Relaxed structures: P4mm BaTiO3(210) on I-42d AgInTe2(110)

3 cells of BaTiO3(210) on 2 of AgInTe2(110), with [1-20] along [1-10]; the film is strained by +4.8% and +3.3% in the plane and −1.6% along its normal. The learned potential PET-MAD placed the film on the substrate, for up to three pairs of terminations. DFT then relaxed up to 6 Å on each side of the interface, with the rest of the substrate held and the rest of the film rigid, and the same atoms of each slab alone.

The interface (20 Ag, 33 Ba, 20 In, 99 O, 40 Te and 33 Ti atoms), relaxed in r2SCAN+rVV10:
245
Lattice="5.3875 7.4418 0 -10.2796 7.4418 0 0 0 56" pbc="T T F"
Te -1.247 6.55 7.147
Te -3.693 13.991 7.147
Te -6.416 10.289 7.648
Te 1.418 10.289 7.648
In -1.621 4.16 8.346
In -4.067 11.602 8.346
Ag -6.917 7.601 8.399
Ag 0.917 7.601 8.399
Ag -2.165 7.15 9.669
Ag -4.611 14.591 9.669
Te 0.016 2.611 9.977
In 2.587 3.719 9.97
Te -4.969 6.512 9.98
Te 2.864 6.512 9.98
Te -2.43 10.053 9.977
In 0.141 11.161 9.97
Te -3.843 2.807 12.242
Ag -1.223 3.721 12.222
Te -1.173 6.496 12.202
In -6.363 7.442 12.222
In 1.471 7.442 12.222
Te -6.289 10.248 12.242
Ag -3.669 11.163 12.222
Te -3.619 13.938 12.202
In 0 0 14.519
Te 0.073 2.807 14.499
Ag -5.14 3.721 14.519
Ag 2.694 3.721 14.519
Te -5.089 6.496 14.538
Te 2.744 6.496 14.538
In -2.446 7.442 14.519
Te -2.373 10.248 14.499
In -1.223 3.721 16.816
Te -8.983 6.527 16.835
Te -1.15 6.528 16.835
Ag -6.363 7.442 16.816
Ag 1.471 7.442 16.816
Te -6.312 10.217 16.796
Te 1.521 10.217 16.796
In -3.669 11.163 16.816
Ag 0 0 19.113
Te 0.05 2.775 19.132
In -5.14 3.721 19.113
In 2.694 3.721 19.113
Te -5.066 6.527 19.093
Te 2.767 6.527 19.093
Ag -2.446 7.442 19.113
Te -2.396 10.217 19.132
Te -3.843 2.807 21.429
Ag -1.223 3.721 21.409
Te -1.173 6.496 21.39
In -6.363 7.442 21.409
In 1.471 7.442 21.409
Te -6.289 10.248 21.429
Ag -3.669 11.163 21.409
Te -3.619 13.938 21.39
In 0 0 23.706
Te 0.073 2.807 23.687
Ag -5.14 3.721 23.706
Ag 2.694 3.721 23.706
Te -5.089 6.496 23.726
Te 2.744 6.496 23.726
In -2.446 7.442 23.706
Te -2.373 10.248 23.687
Te -8.759 6.474 25.847
Te 1.584 10.073 25.827
In -1.248 3.753 25.947
In -3.885 11.143 25.882
Ag 1.395 7.282 26.045
Ag -6.119 7.509 26.102
Te -1.264 6.546 26.153
Te -6.506 10.249 26.184
Ag 0.172 0.383 27.765
In 0.049 11.189 27.825
Te -2.515 10.151 28.079
Te 3.055 6.802 28.24
Te -0.076 3.045 28.398
In 2.476 4.133 28.424
Te -5.211 6.421 28.48
Ag -2.463 7.18 28.685
O 0.821 10.374 29.59
O -8.981 7.013 30.264
O 2.618 4.157 30.542
Ti -7.275 6.297 30.451
O -1.126 6.95 30.578
O -1.918 1.729 30.707
O -4.396 9.465 30.712
Ti -0.19 0.826 30.777
Ti -3.285 2.99 30.811
Ba -5.068 12.005 31.248
Ba 1.531 6.999 31.321
Ba -1.696 9.555 31.31
O -2.682 4.585 31.458
O -6.229 7.283 31.476
O -2.107 12.324 31.5
O 0.801 2.03 31.555
Ti -1.768 6.316 32.113
Ti 1.951 3.753 32.21
O 4.659 7.207 32.157
Ti -5.058 8.802 32.15
O 1.149 9.733 32.232
O 0.447 4.745 32.3
O -3.25 7.325 32.332
O -6.53 9.868 32.442
O 3.049 5.099 33.12
Ba -4.923 5.269 33.097
O -0.514 7.565 33.143
O -3.737 10.137 33.176
Ba -1.331 2.807 33.258
Ba -8.279 7.705 33.279
O -4.345 12.718 33.946
Ti 3.937 6.737 34.023
O 2.46 7.747 33.954
Ti 0.502 9.254 34.048
O -0.988 10.293 33.971
O 1.406 2.818 34.083
O -2.058 5.294 34.066
O -5.46 7.78 34.1
Ti -2.935 11.604 34.123
O -0.293 0.573 34.829
O -7.106 5.513 34.753
Ba 0.661 5.74 34.834
O -3.733 3.042 34.853
Ba -2.739 8.16 34.854
Ba -6.172 10.688 34.89
Ti 0.799 2.398 35.788
O -0.741 3.35 35.785
Ti -2.627 4.879 35.788
O -4.168 5.831 35.785
O 3.575 5.856 35.784
Ti -6.054 7.36 35.788
O -7.594 8.311 35.785
O 0.148 8.337 35.784
O -3.278 10.818 35.784
O 1.915 3.619 36.641
O -1.512 6.099 36.641
O -4.938 8.58 36.641
Ba 2.88 8.743 36.66
Ba -0.547 11.223 36.66
Ba -3.973 13.704 36.66
O 0.342 1.391 37.534
O -3.084 3.872 37.534
Ti 2.954 5.375 37.537
O 1.414 6.327 37.534
O -6.511 6.353 37.534
Ti -0.473 7.856 37.537
O -2.012 8.807 37.534
Ti -3.899 10.336 37.537
O -5.439 11.288 37.534
Ba -0.353 4.278 38.409
O 4.07 6.596 38.391
Ba -3.779 6.758 38.409
O 0.643 9.076 38.391
Ba -7.206 9.239 38.409
O -2.783 11.557 38.391
Ti -0.279 0.91 39.287
O -1.819 1.862 39.284
Ti -3.705 3.391 39.287
O -5.245 4.342 39.284
O 2.497 4.368 39.283
Ti -7.132 5.871 39.287
O -8.671 6.823 39.284
O -0.93 6.849 39.283
O -4.356 9.329 39.283
O 0.837 2.131 40.14
O -2.589 4.611 40.14
O -6.016 7.092 40.14
Ba 1.802 7.254 40.159
Ba -1.624 9.735 40.159
Ba -5.051 12.216 40.159
Ti 1.877 3.887 41.036
O 0.336 4.838 41.034
Ti -1.55 6.367 41.036
O -3.09 7.319 41.034
O 4.652 7.345 41.033
Ti -4.977 8.848 41.036
O -6.516 9.8 41.034
O 1.226 9.825 41.033
O -2.201 12.306 41.033
Ba -1.43 2.789 41.909
O 2.992 5.107 41.89
Ba -4.857 5.27 41.909
O -0.434 7.588 41.89
Ba -8.283 7.75 41.909
O -3.861 10.068 41.89
O 1.419 2.88 42.782
O -2.007 5.36 42.782
Ti 4.031 6.864 42.786
O -5.434 7.841 42.782
O 2.492 7.815 42.783
Ti 0.605 9.344 42.786
O -0.935 10.296 42.783
Ti -2.822 11.825 42.786
O -4.362 12.776 42.783
O -0.24 0.642 43.639
O -3.667 3.123 43.639
O -7.093 5.603 43.639
Ba 0.725 5.766 43.658
Ba -2.702 8.247 43.658
Ba -6.128 10.727 43.658
Ti 0.821 2.458 44.545
Ti -2.605 4.938 44.545
O 3.635 5.884 44.538
Ti -6.032 7.419 44.545
O 0.209 8.365 44.538
O -3.218 10.845 44.538
O -0.689 3.423 44.556
O -4.116 5.904 44.556
O -7.542 8.384 44.556
Ba 2.85 8.721 45.326
Ba -0.576 11.201 45.326
Ba -4.003 13.682 45.326
O 1.982 3.677 45.419
O -1.445 6.157 45.419
O -4.872 8.638 45.419
O 0.4 1.445 46.18
O -3.026 3.925 46.18
O -6.453 6.406 46.18
Ti 2.906 5.247 46.304
O 1.446 6.353 46.291
Ti -0.52 7.727 46.304
O -1.981 8.834 46.291
Ti -3.947 10.208 46.304
O -5.407 11.315 46.291
O 4.141 6.622 47.302
O 0.714 9.102 47.302
O -2.712 11.583 47.302
Ba -0.449 4.292 47.509
Ba -3.876 6.772 47.509
Ba -7.302 9.253 47.509
Ti -0.276 0.914 47.8
Ti -3.702 3.395 47.8
Ti -7.129 5.875 47.8
O -1.924 1.773 47.939
O -5.351 4.253 47.939
O -8.777 6.734 47.939
O 2.691 4.533 48.001
O -0.736 7.013 48.001
O -4.162 9.494 48.001
Ba 1.864 7.23 48.665
Ba -1.563 9.711 48.665
Ba -4.99 12.192 48.665
O 0.707 1.888 48.851
O -2.72 4.368 48.851
O -6.147 6.849 48.851

The strained slab of P4mm BaTiO3(210) alone (33 Ba, 99 O and 33 Ti atoms), relaxed in r2SCAN+rVV10:
165
Lattice="5.3875 7.4418 0 -10.2796 7.4418 0 0 0 33.6" pbc="T T F"
O 4.083 8.201 7.272
O -5.613 4.59 7.666
O -8.71 6.645 7.786
Ti -3.975 3.801 7.921
O 2.493 4.486 8.137
O -0.865 7.036 8.118
Ti 0.125 0.553 8.184
O -4.356 9.473 8.163
Ti -7.07 5.866 8.258
Ba 1.807 7.008 8.647
O -2.761 4.734 8.739
Ba -1.797 9.505 8.78
Ba -5.246 11.966 8.769
O 0.825 2.111 8.892
O 1.149 9.867 8.943
O -6.091 7.112 8.996
Ti 1.748 3.764 9.531
Ti -1.503 6.35 9.573
Ti -5.031 8.822 9.63
O -2.237 12.261 9.603
O 4.771 7.203 9.688
O 0.26 4.841 9.753
O -3.025 7.351 9.823
O -6.532 9.829 9.829
Ba -1.416 2.772 10.575
O -0.31 7.607 10.627
O 3.031 5.19 10.651
Ba -4.825 5.289 10.744
O -3.817 10.105 10.67
Ba -8.262 7.767 10.754
O 2.464 7.845 11.345
O -0.91 10.214 11.368
O 1.38 2.851 11.535
O -2.053 5.267 11.528
Ti 3.931 6.747 11.463
Ti -2.935 11.692 11.52
O -4.376 12.733 11.47
O -5.438 7.779 11.553
Ti 0.508 9.116 11.575
O -3.689 3.022 12.185
O -0.282 0.601 12.315
O -7.104 5.527 12.292
Ba 0.725 5.667 12.292
Ba -2.759 8.207 12.327
Ba -6.188 10.723 12.328
Ti 0.808 2.406 13.248
O -0.732 3.357 13.245
Ti -2.619 4.886 13.248
O -4.159 5.838 13.245
O 3.583 5.864 13.244
Ti -6.045 7.367 13.248
O -7.585 8.318 13.245
O 0.157 8.344 13.244
O -3.27 10.825 13.244
O 1.924 3.626 14.101
O -1.503 6.107 14.101
O -4.929 8.587 14.101
Ba 2.888 8.75 14.12
Ba -0.538 11.231 14.12
Ba -3.965 13.711 14.12
O 0.351 1.399 14.994
O -3.076 3.879 14.994
Ti 2.963 5.382 14.997
O 1.423 6.334 14.995
O -6.502 6.36 14.994
Ti -0.464 7.863 14.997
O -2.004 8.815 14.995
Ti -3.89 10.344 14.997
O -5.43 11.295 14.995
Ba -0.344 4.285 15.87
O 4.079 6.603 15.851
Ba -3.771 6.765 15.87
O 0.652 9.083 15.851
Ba -7.197 9.246 15.87
O -2.775 11.564 15.851
Ti -0.27 0.917 16.747
O -1.81 1.869 16.744
Ti -3.696 3.398 16.747
O -5.236 4.349 16.744
O 2.506 4.375 16.743
Ti -7.123 5.878 16.747
O -8.663 6.83 16.744
O -0.921 6.856 16.743
O -4.347 9.336 16.743
O 0.846 2.138 17.6
O -2.58 4.618 17.6
O -6.007 7.099 17.6
Ba 1.811 7.262 17.619
Ba -1.616 9.742 17.619
Ba -5.042 12.223 17.619
Ti 1.885 3.894 18.497
O 0.345 4.846 18.494
Ti -1.541 6.375 18.497
O -3.081 7.326 18.494
O 4.661 7.352 18.493
Ti -4.968 8.855 18.497
O -6.508 9.807 18.494
O 1.234 9.833 18.493
O -2.192 12.313 18.493
Ba -1.422 2.796 19.369
O 3.001 5.114 19.35
Ba -4.848 5.277 19.369
O -0.425 7.595 19.35
Ba -8.275 7.758 19.369
O -3.852 10.076 19.35
O 1.428 2.887 20.243
O -1.998 5.367 20.243
Ti 4.04 6.871 20.246
O -5.425 7.848 20.243
O 2.5 7.822 20.243
Ti 0.614 9.351 20.246
O -0.926 10.303 20.243
Ti -2.813 11.832 20.246
O -4.353 12.784 20.243
O -0.231 0.649 21.1
O -3.658 3.13 21.1
O -7.085 5.61 21.1
Ba 0.733 5.773 21.118
Ba -2.693 8.254 21.118
Ba -6.12 10.734 21.118
Ti 0.83 2.465 22.005
O -0.681 3.43 22.016
Ti -2.596 4.945 22.005
O -4.107 5.911 22.016
O 3.644 5.891 21.998
Ti -6.023 7.426 22.005
O -7.534 8.391 22.016
O 0.218 8.372 21.998
O -3.209 10.853 21.998
Ba 2.859 8.728 22.786
Ba -0.568 11.208 22.786
Ba -3.994 13.689 22.786
O 1.99 3.684 22.879
O -1.436 6.165 22.879
O -4.863 8.645 22.879
O 0.409 1.452 23.64
O -3.018 3.933 23.64
O -6.444 6.413 23.64
Ti 2.915 5.254 23.764
O 1.454 6.361 23.751
Ti -0.511 7.734 23.764
O -1.972 8.841 23.751
Ti -3.938 10.215 23.764
O -5.399 11.322 23.751
O 4.15 6.629 24.762
O 0.723 9.11 24.762
O -2.704 11.59 24.762
Ba -0.44 4.299 24.969
Ba -3.867 6.78 24.969
Ba -7.293 9.26 24.969
Ti -0.267 0.921 25.26
Ti -3.693 3.402 25.26
Ti -7.12 5.883 25.26
O -1.916 1.78 25.4
O -5.342 4.261 25.4
O -8.769 6.741 25.4
O 2.7 4.54 25.461
O -0.727 7.021 25.461
O -4.153 9.501 25.461
Ba 1.872 7.238 26.125
Ba -1.554 9.718 26.125
Ba -4.981 12.199 26.125
O 0.715 1.895 26.311
O -2.711 4.375 26.311
O -6.138 6.856 26.311

The interface (20 Ag, 33 Ba, 20 In, 99 O, 40 Te and 33 Ti atoms), relaxed in r2SCAN+rVV10:
245
Lattice="5.3875 7.4418 0 -10.2796 7.4418 0 0 0 56" pbc="T T F"
Te -1.247 6.55 7.009
Te -3.693 13.991 7.009
Te -6.416 10.289 7.51
Te 1.418 10.289 7.51
In -1.621 4.16 8.208
In -4.067 11.602 8.208
Ag -6.917 7.601 8.26
Ag 0.917 7.601 8.26
Ag -2.165 7.15 9.53
Ag -4.611 14.591 9.53
Te 0.016 2.611 9.839
In 2.587 3.719 9.832
Te -4.969 6.512 9.842
Te 2.864 6.512 9.842
Te -2.43 10.053 9.839
In 0.141 11.161 9.832
Te -3.843 2.807 12.103
Ag -1.223 3.721 12.084
Te -1.173 6.496 12.064
In -6.363 7.442 12.084
In 1.471 7.442 12.084
Te -6.289 10.248 12.103
Ag -3.669 11.163 12.084
Te -3.619 13.938 12.064
In 0 0 14.381
Te 0.073 2.807 14.361
Ag -5.14 3.721 14.381
Ag 2.694 3.721 14.381
Te -5.089 6.496 14.4
Te 2.744 6.496 14.4
In -2.446 7.442 14.381
Te -2.373 10.248 14.361
In -1.223 3.721 16.677
Te -8.983 6.527 16.697
Te -1.15 6.528 16.697
Ag -6.363 7.442 16.677
Ag 1.471 7.442 16.677
Te -6.312 10.217 16.658
Te 1.521 10.217 16.658
In -3.669 11.163 16.677
Ag 0 0 18.974
Te 0.05 2.775 18.994
In -5.14 3.721 18.974
In 2.694 3.721 18.974
Te -5.066 6.527 18.955
Te 2.767 6.527 18.955
Ag -2.446 7.442 18.974
Te -2.396 10.217 18.994
Te -3.843 2.807 21.291
Ag -1.223 3.721 21.271
Te -1.173 6.496 21.252
In -6.363 7.442 21.271
In 1.471 7.442 21.271
Te -6.289 10.248 21.291
Ag -3.669 11.163 21.271
Te -3.619 13.938 21.252
Te 0.073 2.807 23.548
Te -2.373 10.248 23.548
In 0 0 23.568
Ag -5.14 3.721 23.568
Ag 2.694 3.721 23.568
Te -5.089 6.496 23.587
Te 2.744 6.496 23.587
In -2.446 7.442 23.568
In -1.529 3.682 25.726
Te -6.122 10.049 25.72
Te -1.062 6.485 25.794
Ag 1.54 7.721 25.779
Ag -6.356 7.237 25.924
In -3.53 11.197 25.877
Te -3.641 13.976 25.938
Te 1.227 10.412 26.119
In 2.263 4.139 26.942
Ag -3.003 7.759 27.195
Te 0.085 2.616 27.765
Ag 5.101 7.174 28.119
Te 2.423 6.547 28.162
Te -5.198 6.63 28.344
Te -2.512 10.263 28.265
In -5.159 3.868 28.884
O -3.784 2.897 30.137
O -4.714 14.712 30.316
Ba -5.88 9.432 30.526
Ba 0.826 4.419 30.6
Ba -2.423 7.036 30.555
O -1.09 11.919 30.552
O -1.141 2.423 31.26
Ti -2.553 3.479 31.447
O -4.043 5.174 31.435
O -7.434 7.127 31.371
O 0.139 7.104 31.393
O -3.285 9.585 31.381
O -6.741 12.035 31.352
Ti -5.737 5.858 31.506
Ti -9.009 8.066 31.455
O -8.352 9.783 31.732
Ba 3.268 7.365 31.776
Ba -3.56 12.185 31.862
O -1.433 4.97 32.042
Ba -0.363 9.806 32.13
O -4.843 7.598 32.182
O -3.229 2.739 33.015
O -9.847 7.631 33.047
Ti -3.581 8.885 33.025
O -6.38 5.224 33.114
O 1.343 5.217 33.094
Ti -0.072 6.439 33.051
O -2.112 7.755 33.096
O -5.541 10.262 33.069
Ti -6.912 11.508 33.053
Ba -0.111 2.923 33.895
O -2.659 10.458 33.915
O -6.09 12.914 33.919
Ba -3.511 5.462 34.01
Ba -6.896 7.926 34.008
O 0.727 7.881 33.969
O 3.464 8.265 34.718
O -0.913 5.655 34.825
Ti 2.04 9.357 34.821
O -7.778 10.604 34.791
O 0.029 10.698 34.824
O -3.362 13.201 34.795
Ti -4.766 14.313 34.835
O -4.329 8.19 34.857
Ti -1.38 11.823 34.852
O -2.499 3.381 35.63
Ba 2.074 5.952 35.649
Ba -4.751 10.898 35.643
O -5.918 5.885 35.691
O -9.357 8.353 35.657
Ba -1.362 8.415 35.664
O 0.263 3.818 36.562
Ti -1.121 4.984 36.564
O -3.163 6.299 36.562
Ti -4.548 7.465 36.564
O 1.297 8.7 36.561
O -6.59 8.779 36.562
Ti -7.974 9.945 36.564
O -2.129 11.181 36.561
O -5.556 13.662 36.561
Ba -1.131 1.5 37.437
Ba -4.558 3.98 37.437
O -0.31 6.425 37.418
Ba -7.984 6.461 37.437
O -3.737 8.906 37.418
O -7.163 11.386 37.418
O -1.935 4.235 38.31
O -5.362 6.716 38.31
O 2.418 6.795 38.311
Ti 1.034 7.961 38.314
O -8.788 9.197 38.31
O -1.008 9.275 38.311
Ti -2.393 10.441 38.314
O -4.435 11.756 38.311
Ti -5.819 12.922 38.314
Ba 1.024 4.477 39.186
Ba -2.403 6.957 39.186
Ba -5.83 9.438 39.186
O 1.845 9.402 39.167
O -1.582 11.883 39.167
O -5.008 14.363 39.167
O -0.814 2.33 40.061
Ti -2.199 3.495 40.064
O -4.241 4.81 40.061
Ti -5.625 5.976 40.064
O 0.22 7.212 40.06
O -7.667 7.291 40.061
Ti -9.052 8.457 40.064
O -3.207 9.693 40.06
O -6.633 12.173 40.06
O -1.388 4.937 40.917
O -4.814 7.417 40.917
Ba 3.179 7.453 40.936
O -8.241 9.898 40.917
Ba -0.248 9.934 40.936
Ba -3.675 12.414 40.936
O -3.013 2.747 41.81
O -6.439 5.228 41.81
O 1.341 5.306 41.81
Ti -0.044 6.472 41.813
O -9.866 7.708 41.81
O -2.086 7.787 41.81
Ti -3.47 8.953 41.813
O -5.512 10.268 41.81
Ti -6.897 11.434 41.813
Ba -0.054 2.988 42.685
Ba -3.48 5.469 42.685
Ba -6.907 7.949 42.685
O 0.767 7.914 42.667
O -2.659 10.394 42.667
O -6.086 12.875 42.667
O -0.858 5.724 43.559
O -4.284 8.204 43.559
O 3.496 8.283 43.56
Ti 2.111 9.449 43.563
O -7.711 10.685 43.559
O 0.069 10.764 43.56
Ti -1.315 11.93 43.563
O -3.357 13.244 43.56
Ti -4.742 14.41 43.563
O -2.42 3.497 44.44
O -5.846 5.978 44.44
Ba 2.142 6.011 44.439
O -9.273 8.458 44.44
Ba -1.285 8.492 44.439
Ba -4.711 10.973 44.439
O 1.34 8.806 45.238
O -2.086 11.286 45.238
O -5.513 13.767 45.238
Ti -1.095 5.031 45.275
Ti -4.521 7.511 45.275
Ti -7.947 9.992 45.275
O 0.286 3.859 45.367
O -3.14 6.339 45.367
O -6.567 8.82 45.367
Ba -1.169 1.427 46.111
Ba -4.596 3.908 46.111
Ba -8.022 6.388 46.111
O -0.281 6.476 46.105
O -3.708 8.957 46.105
O -7.134 11.437 46.105
O 2.461 6.833 46.983
O -0.966 9.314 46.983
O -4.393 11.794 46.983
O -1.882 4.385 47.23
O -5.308 6.866 47.23
Ti 1.002 7.892 47.172
O -8.735 9.346 47.23
Ti -2.425 10.373 47.172
Ti -5.851 12.853 47.172
O 1.998 9.546 47.885
O -1.429 12.026 47.885
O -4.855 14.507 47.885
Ba 1.123 4.681 48.003
Ba -2.303 7.162 48.003
Ba -5.73 9.642 48.003
Ti -2.351 3.339 48.593
Ti -5.777 5.82 48.593
O 0.247 7.168 48.581
Ti -9.204 8.3 48.593
O -3.18 9.649 48.581
O -6.606 12.13 48.581
O -0.779 2.552 48.999
O -4.205 5.032 48.999
O -7.632 7.513 48.999

The strained slab of P4mm BaTiO3(210) alone (33 Ba, 99 O and 33 Ti atoms), relaxed in r2SCAN+rVV10:
165
Lattice="5.3875 7.4418 0 -10.2796 7.4418 0 0 0 32" pbc="T T F"
O -10.108 7.503 6.637
O 1.957 9.771 6.822
O -1.352 12.171 6.833
Ba 0.818 4.368 6.989
Ba -2.524 6.932 7.016
Ba -5.928 9.415 7.016
O 0.154 7.086 7.643
O -6.74 12.073 7.642
O -4.101 4.948 7.709
O -7.439 7.256 7.731
O -3.311 9.599 7.659
O -0.879 2.549 7.77
Ti -5.804 5.784 7.847
Ti -9.057 8.17 7.833
Ti -2.503 3.394 7.853
Ba 3.26 7.513 8.064
O -8.283 9.887 8.178
Ba -0.258 9.856 8.239
Ba -3.6 12.271 8.292
O -1.411 5.095 8.406
O -4.785 7.517 8.39
Ti -0.072 6.455 9.328
O 1.348 5.213 9.381
O -9.877 7.628 9.402
O -2.08 7.796 9.392
Ti -3.527 8.947 9.356
O -5.561 10.262 9.388
Ti -6.956 11.529 9.356
O -3.138 2.786 9.477
O -6.427 5.196 9.468
O -2.701 10.43 10.246
Ba -0.105 2.952 10.312
Ba -3.503 5.459 10.347
O 0.749 7.899 10.255
O -6.108 12.896 10.252
Ba -6.896 7.926 10.355
O 3.481 8.26 11.106
O -7.77 10.622 11.146
O -3.379 13.201 11.133
O -0.897 5.675 11.168
O -4.325 8.168 11.162
Ti 2.059 9.363 11.192
O 0.03 10.71 11.168
Ti -1.363 11.833 11.214
Ti -4.781 14.33 11.187
O -2.491 3.394 12.03
O -5.918 5.886 12.032
Ba 2.067 5.961 11.975
O -9.343 8.354 12.005
Ba -1.335 8.414 11.978
Ba -4.777 10.909 11.981
O 0.264 3.828 12.906
Ti -1.121 4.993 12.909
O -3.162 6.308 12.906
Ti -4.547 7.474 12.909
O 1.298 8.71 12.905
O -6.589 8.789 12.906
Ti -7.974 9.954 12.909
O -2.129 11.191 12.905
O -5.555 13.671 12.905
Ba -1.131 1.509 13.781
Ba -4.557 3.99 13.781
O -0.31 6.434 13.762
Ba -7.984 6.47 13.781
O -3.736 8.915 13.762
O -7.163 11.396 13.762
O -1.935 4.245 14.655
O -5.361 6.725 14.655
O 2.419 6.804 14.656
Ti 1.034 7.97 14.659
O -8.788 9.206 14.655
O -1.007 9.285 14.656
Ti -2.392 10.451 14.659
O -4.434 11.765 14.656
Ti -5.819 12.931 14.659
Ba 1.024 4.486 15.531
Ba -2.402 6.967 15.531
Ba -5.829 9.447 15.531
O 1.845 9.411 15.512
O -1.581 11.892 15.512
O -5.008 14.373 15.512
O -0.813 2.339 16.405
Ti -2.198 3.505 16.408
O -4.24 4.82 16.405
Ti -5.625 5.986 16.408
O 0.22 7.222 16.405
O -7.666 7.3 16.405
Ti -9.051 8.466 16.408
O -3.206 9.702 16.405
O -6.633 12.183 16.405
O -1.387 4.946 17.262
O -4.814 7.427 17.262
Ba 3.179 7.463 17.28
O -8.24 9.907 17.262
Ba -0.247 9.943 17.28
Ba -3.674 12.424 17.28
O -3.012 2.756 18.154
O -6.439 5.237 18.154
O 1.342 5.316 18.155
Ti -0.043 6.482 18.158
O -9.865 7.718 18.154
O -2.085 7.796 18.155
Ti -3.47 8.962 18.158
O -5.511 10.277 18.155
Ti -6.896 11.443 18.158
Ba -0.053 2.998 19.03
Ba -3.48 5.478 19.03
O 0.768 7.923 19.011
Ba -6.906 7.959 19.03
O -2.659 10.404 19.011
O -6.085 12.884 19.011
O -0.857 5.733 19.904
O -4.284 8.214 19.904
O 3.497 8.293 19.905
Ti 2.112 9.458 19.907
O -7.71 10.694 19.904
O 0.07 10.773 19.905
Ti -1.315 11.939 19.907
O -3.356 13.254 19.905
Ti -4.741 14.42 19.907
O -2.419 3.506 20.785
O -5.846 5.987 20.785
Ba 2.143 6.021 20.784
O -9.272 8.467 20.785
Ba -1.284 8.501 20.784
Ba -4.71 10.982 20.784
Ti -1.094 5.04 21.62
Ti -4.52 7.521 21.62
O 1.341 8.815 21.582
Ti -7.947 10.001 21.62
O -2.085 11.296 21.582
O -5.512 13.776 21.582
O 0.287 3.868 21.712
O -3.139 6.349 21.712
O -6.566 8.829 21.712
O -0.28 6.486 22.449
O -3.707 8.966 22.449
O -7.134 11.447 22.449
Ba -1.168 1.436 22.456
Ba -4.595 3.917 22.456
Ba -8.021 6.398 22.456
O 2.461 6.843 23.328
O -0.965 9.323 23.328
O -4.392 11.804 23.328
Ti 1.003 7.901 23.517
Ti -2.424 10.382 23.517
Ti -5.851 12.863 23.517
O -1.881 4.394 23.575
O -5.308 6.875 23.575
O -8.734 9.356 23.575
O 1.999 9.555 24.229
O -1.428 12.036 24.229
O -4.855 14.516 24.229
Ba 1.124 4.69 24.347
Ba -2.302 7.171 24.347
Ba -5.729 9.652 24.347
Ti -2.35 3.349 24.938
Ti -5.776 5.829 24.938
O 0.248 7.178 24.925
Ti -9.203 8.31 24.938
O -3.179 9.658 24.925
O -6.605 12.139 24.925
O -0.778 2.561 25.343
O -4.205 5.042 25.343
O -7.631 7.522 25.343
